Relaxed point defects in Y3IrO6 (R-3)

Each is one defect in a periodic cell, named by the atoms that it adds and removes. Nearby atoms may have rearranged, and its site needn't be the most stable one. Unless it was free, the lattice is the bulk crystal's, which may come from another functional.

F in place of one O atom (FIr6O35Y18, charge -1), loosely relaxed in r2SCAN:
60
Lattice="4.8345 -8.3737 0 -4.8345 -8.3737 0 0 0 -9.9957" pbc="T T T"
O -1.155 -12.702 -9.353
O 1.912 -11.467 -9.26
O -0.659 -9.434 -9.318
O 3.038 -8.103 -8.91
O -3.724 -6.952 -8.873
O 0.739 -1.829 -8.762
Y 0.84 -7.85 -8.508
Y -2.353 -5.206 -8.496
Y 1.553 -3.798 -8.491
Ir 0.027 -11.198 -8.333
Y -2.521 -8.815 -8.168
Y -0.833 -14.552 -8.084
Y 3.427 -10.215 -8.143
O -1.1 -7.011 -7.674
O 1.77 -5.901 -7.66
O -0.641 -3.983 -7.697
O 0.663 -12.919 -7.304
O -1.785 -10.918 -7.309
O 1.191 -9.751 -7.346
Ir 0.012 -5.612 -6.613
O 3.658 -9.86 -5.969
O -2.992 -8.718 -5.992
O -0.642 -15.007 -5.937
O -1.758 -5.319 -5.567
O 0.69 -7.258 -5.55
O 1.116 -4.217 -5.54
Y 0.847 -13.406 -5.17
Y -2.364 -10.792 -5.184
Y 1.502 -9.357 -5.214
Ir 0.006 -0.027 -4.982
Y -1.504 -7.448 -4.833
Y -0.833 -3.359 -4.756
Y 2.387 -6.013 -4.722
O -1.099 -12.543 -4.364
O 1.756 -11.436 -4.361
O -0.665 -9.519 -4.399
O -3.57 -6.956 -4.071
O 2.943 -8.164 -4.034
O 0.662 -1.763 -3.964
Ir 0.005 -11.139 -3.295
O -1.215 -7.004 -2.655
O 1.723 -5.858 -2.624
O -0.672 -3.794 -2.599
F -0.748 -14.796 -2.507
O 0.675 -12.737 -2.159
O -1.775 -10.862 -2.245
O 1.104 -9.743 -2.222
Y 2.527 -7.98 -1.862
Y -3.365 -6.538 -1.894
Y 0.816 -2.161 -1.779
Ir -0.049 -5.563 -1.629
Y -1.571 -12.94 -1.524
Y -0.837 -8.875 -1.453
Y 2.363 -11.537 -1.402
O 3.711 -9.726 -1.011
O -3.059 -8.572 -0.998
O 0.674 -7.322 -0.665
O -1.921 -5.286 -0.653
O 1.178 -4.103 -0.674
Ir -0.059 -16.577 -0.045

F in place of one O atom (FIr6O35Y18, atomic moments summing to 0.9 μB), relaxed in r2SCAN:
60
Lattice="4.8345 -8.3737 0 -4.8345 -8.3737 0 0 0 -9.9957" pbc="T T T"
Ir 0 -16.745 -9.981
O -1.185 -12.529 -9.384
O 1.882 -11.453 -9.284
O -0.651 -9.405 -9.309
O 3.087 -8.139 -8.892
O -3.745 -7.002 -8.873
O 0.653 -1.656 -8.947
Y 0.846 -7.848 -8.517
Y -2.344 -5.215 -8.532
Y 1.496 -3.723 -8.542
Y -0.874 -14.433 -8.347
Ir 0.018 -11.151 -8.333
Y 3.335 -10.228 -8.064
Y -2.476 -8.779 -8.113
O 1.727 -5.847 -7.858
O -0.655 -3.945 -7.763
O -1.115 -7.012 -7.714
O 0.672 -12.937 -7.389
O -1.842 -10.874 -7.381
O 1.208 -9.727 -7.296
Ir 0.006 -5.593 -6.709
F -0.905 -14.584 -6.137
O -2.957 -8.742 -5.957
O 3.667 -9.884 -5.907
O 1.125 -4.191 -5.696
O 0.659 -7.232 -5.61
O -1.74 -5.322 -5.612
Y 0.864 -13.299 -5.225
Y -2.289 -10.802 -5.216
Y 1.56 -9.297 -5.152
Ir -4.798 -8.419 -4.913
Y -1.538 -7.435 -4.828
Y -0.782 -3.377 -4.754
Y 2.245 -5.913 -4.722
O 1.765 -11.42 -4.403
O -0.629 -9.502 -4.389
O -1.111 -12.593 -4.291
O -3.687 -6.812 -4.096
O 3.005 -7.95 -4.022
O 0.827 -2.061 -3.958
Ir 0.017 -11.148 -3.308
O -1.226 -7.023 -2.673
O 1.803 -5.88 -2.616
O -0.721 -3.844 -2.593
O 1.133 -9.728 -2.305
O 0.668 -12.796 -2.238
O -1.697 -10.864 -2.176
Y 2.499 -7.971 -1.857
Y -3.347 -6.521 -1.912
Y 0.857 -2.244 -1.841
Ir -0.036 -5.588 -1.642
Y -1.521 -12.978 -1.523
Y -0.835 -8.891 -1.461
Y 2.348 -11.537 -1.431
O 3.738 -9.747 -1.081
O -3.074 -8.602 -1.061
O -0.681 -15.031 -0.955
O 0.677 -7.343 -0.674
O -1.899 -5.304 -0.679
O 1.18 -4.149 -0.688

F in place of one O atom (FIr16O95Y48, charge +1), relaxed in r2SCAN:
160
Lattice="9.6691 5.5824 6.6638 -9.6691 5.5824 6.6638 0 -11.1649 6.6638" pbc="T T T"
Ir -0.001 0.003 0.004
Ir -0.001 -5.579 3.339
Ir -4.834 2.792 3.346
Ir 4.832 2.799 3.341
O -1.193 -1.437 4.013
O 1.837 -0.311 4.006
O -0.665 1.763 4.038
O 1.107 -4.182 4.396
O -4.173 1.14 4.412
O 3.07 3.053 4.411
Y 2.482 -2.405 4.786
Y -3.323 -0.947 4.782
Y 0.84 3.349 4.815
Ir -0.001 -0.001 5.006
Y -0.844 -3.342 5.187
Y 3.325 0.932 5.162
Y -2.477 2.402 5.215
O -3.076 -3.042 5.602
O 4.184 -1.142 5.585
O -1.109 4.192 5.625
O 0.664 -1.76 5.969
O -1.857 0.294 6.003
O 1.206 1.444 5.995
Ir -4.837 -2.792 6.669
Ir 0.002 5.591 6.677
O -0.657 -3.827 7.339
O 3.675 1.33 7.33
O 6.695 2.48 7.34
O -1.193 -7.031 7.361
O 1.844 -5.883 7.355
O -6.018 1.345 7.354
O -2.93 2.465 7.394
O 4.171 4.547 7.351
O -5.488 4.554 7.351
O 1.096 -9.76 7.736
O -4.177 -4.447 7.731
O 3.074 -2.533 7.723
O -3.742 -1.403 7.746
O 5.945 -1.395 7.726
O -9.01 3.924 7.724
O 0.656 3.907 7.741
O 7.906 5.846 7.731
O -1.777 5.88 7.716
Y 2.467 -7.975 8.145
Y -3.325 -6.534 8.138
Y 0.845 -2.237 8.104
Y -2.429 0.32 8.113
Y 7.324 0.39 8.125
Y -8.158 1.849 8.132
Y 1.652 1.863 8.101
Y 5.676 6.145 8.132
Y -4.019 6.178 8.133
Ir -0.004 -5.579 8.34
Ir -4.824 2.798 8.331
Ir 4.855 2.792 8.326
Y -0.846 -8.929 8.547
Y 3.317 -4.636 8.532
Y -2.47 -3.202 8.531
Y -5.703 -0.557 8.538
Y 4.013 -0.573 8.535
Y 8.158 3.74 8.522
Y -1.549 3.844 8.497
Y -7.32 5.196 8.518
Y 2.358 5.21 8.534
F -0.635 1.664 8.838
O -3.075 -8.631 8.944
O 4.171 -6.713 8.945
O -1.099 -1.391 8.921
O -7.911 -0.252 8.938
O 1.77 -0.242 8.92
O 9.011 1.658 8.94
O 3.73 6.981 8.94
O -5.956 6.984 8.95
O 0.652 -7.331 9.334
O -1.858 -5.278 9.324
O 1.187 -4.115 9.314
O -4.177 1.032 9.311
O 5.506 1.032 9.311
O -6.674 3.101 9.3
O 3.017 3.115 9.329
O 6.027 4.242 9.306
O -3.644 4.273 9.302
Ir 0.02 -0.022 9.995
O -6.022 -4.233 10.691
O 3.637 -4.236 10.683
O -2.981 -3.094 10.682
O 6.68 -3.096 10.7
O -5.5 -1.027 10.682
O 4.174 -1.029 10.684
O -1.176 4.081 10.651
O 1.856 5.272 10.681
O -0.655 7.33 10.675
O -1.746 0.285 11.027
O 1.078 1.415 11.033
O -3.728 -6.981 11.081
O 5.936 -6.975 11.07
O -9.01 -1.653 11.064
O 0.643 -1.611 11.053
O 7.91 0.257 11.071
O -4.171 6.719 11.054
O 3.071 8.63 11.072
Y -2.363 -5.193 11.474
Y 7.313 -5.196 11.476
Y -8.153 -3.734 11.48
Y 1.519 -3.731 11.458
Y -4.002 0.562 11.464
Y 5.687 0.558 11.465
Y 2.474 3.192 11.476
Y -3.316 4.636 11.459
Y 0.844 8.929 11.474
Ir -4.836 -2.781 11.668
Ir 4.828 -2.786 11.67
Ir 0.002 5.569 11.653
Y -5.677 -6.138 11.864
Y 3.994 -6.134 11.866
Y -1.538 -1.84 11.87
Y 8.158 -1.845 11.876
Y -7.318 -0.387 11.87
Y 2.374 -0.366 11.875
Y -0.844 2.24 11.941
Y 3.32 6.53 11.868
Y -2.475 7.983 11.856
O -7.904 -5.838 12.275
O 1.755 -5.826 12.275
O -0.647 -3.921 12.265
O 9.011 -3.928 12.263
O -5.937 1.396 12.264
O 3.732 1.403 12.258
O -3.069 2.531 12.268
O 4.176 4.446 12.27
O -1.102 9.765 12.268
O -4.18 -4.536 12.648
O 2.966 -2.466 12.64
O -3.641 -1.324 12.647
O -1.848 5.874 12.634
O 1.18 7.015 12.648
O 5.488 -4.542 12.651
O -6.683 -2.477 12.659
O 6.022 -1.34 12.653
O 0.658 3.824 12.668
Ir -4.832 2.792 13.326
O -1.194 -1.433 14.009
O 1.853 -0.295 14.016
O -0.664 1.765 14.052
O 1.102 -4.176 14.402
O -4.178 1.147 14.402
O 3.069 3.047 14.398
Y 2.477 -2.396 14.801
Y -3.325 -0.929 14.807
Y 0.843 3.348 14.829
Ir 0.002 0.005 15.01
Y -0.837 -3.319 15.2
Y 3.322 0.95 15.211
Y -2.487 2.41 15.226
O -3.072 -3.029 15.604
O 4.173 -1.135 15.612
O -1.107 4.189 15.605
O 0.665 -1.749 15.987
O -1.851 0.308 15.991
O 1.195 1.446 15.996

One interstitial Y atom (Ir6O36Y19, charge +2, atomic moments summing to 0.9 μB), loosely relaxed in r2SCAN:
61
Lattice="4.8345 -8.3737 0 -4.8345 -8.3737 0 0 0 -9.9957" pbc="T T T"
Ir 4.833 -8.374 -9.792
O -1.282 -12.399 -9.486
O 1.735 -11.636 -9.483
O -0.438 -9.427 -9.487
Y 0.939 -7.802 -8.579
Y -2.374 -5.305 -8.592
O 0.582 -1.524 -8.56
O 3.234 -8.131 -8.53
O -3.823 -7.119 -8.526
Y 1.435 -3.68 -8.545
Y -0.917 -14.224 -8.364
Ir 0.009 -11.158 -8.427
Y 3.108 -10.429 -8.31
Y -2.2 -8.848 -8.346
O -1.017 -7.008 -7.86
O 1.712 -5.775 -7.889
O -0.72 -4.013 -7.873
O 0.673 -12.875 -7.448
O -1.803 -10.883 -7.425
O 1.152 -9.735 -7.38
Ir -0.003 -5.592 -6.761
Y -0.014 -16.706 -6.621
O -0.799 -14.744 -6.181
O 3.552 -10.025 -6.103
O -2.763 -8.686 -6.134
O 1.101 -4.126 -5.769
O 0.707 -7.249 -5.69
O -1.806 -5.367 -5.707
Y 0.78 -13.334 -5.314
Y -2.272 -10.769 -5.306
Y 1.528 -9.357 -5.249
Y -1.43 -7.423 -4.885
Y 2.309 -5.883 -4.87
Y -0.866 -3.462 -4.86
O -1.131 -12.532 -4.379
O 1.753 -11.452 -4.419
O -0.622 -9.504 -4.418
O 3.044 -7.951 -4.05
O -3.782 -6.846 -4.049
O 0.754 -1.918 -3.973
Ir 0.069 -0.144 -3.866
Ir 0.01 -11.153 -3.347
O -1.253 -7.02 -2.729
O 1.837 -5.9 -2.7
O -0.656 -3.829 -2.688
O 1.195 -9.725 -2.404
O 0.63 -12.855 -2.314
O -1.767 -10.843 -2.292
Y 2.554 -7.978 -1.856
Y -3.373 -6.571 -1.858
Y 0.837 -2.213 -1.767
Ir -0.013 -5.594 -1.712
Y -1.554 -12.962 -1.582
Y 2.337 -11.601 -1.576
Y -0.771 -8.897 -1.584
O -0.683 -15.018 -0.813
O 3.684 -9.823 -0.807
O -2.996 -8.637 -0.797
O 0.748 -7.324 -0.732
O -1.886 -5.362 -0.733
O 1.125 -4.121 -0.703
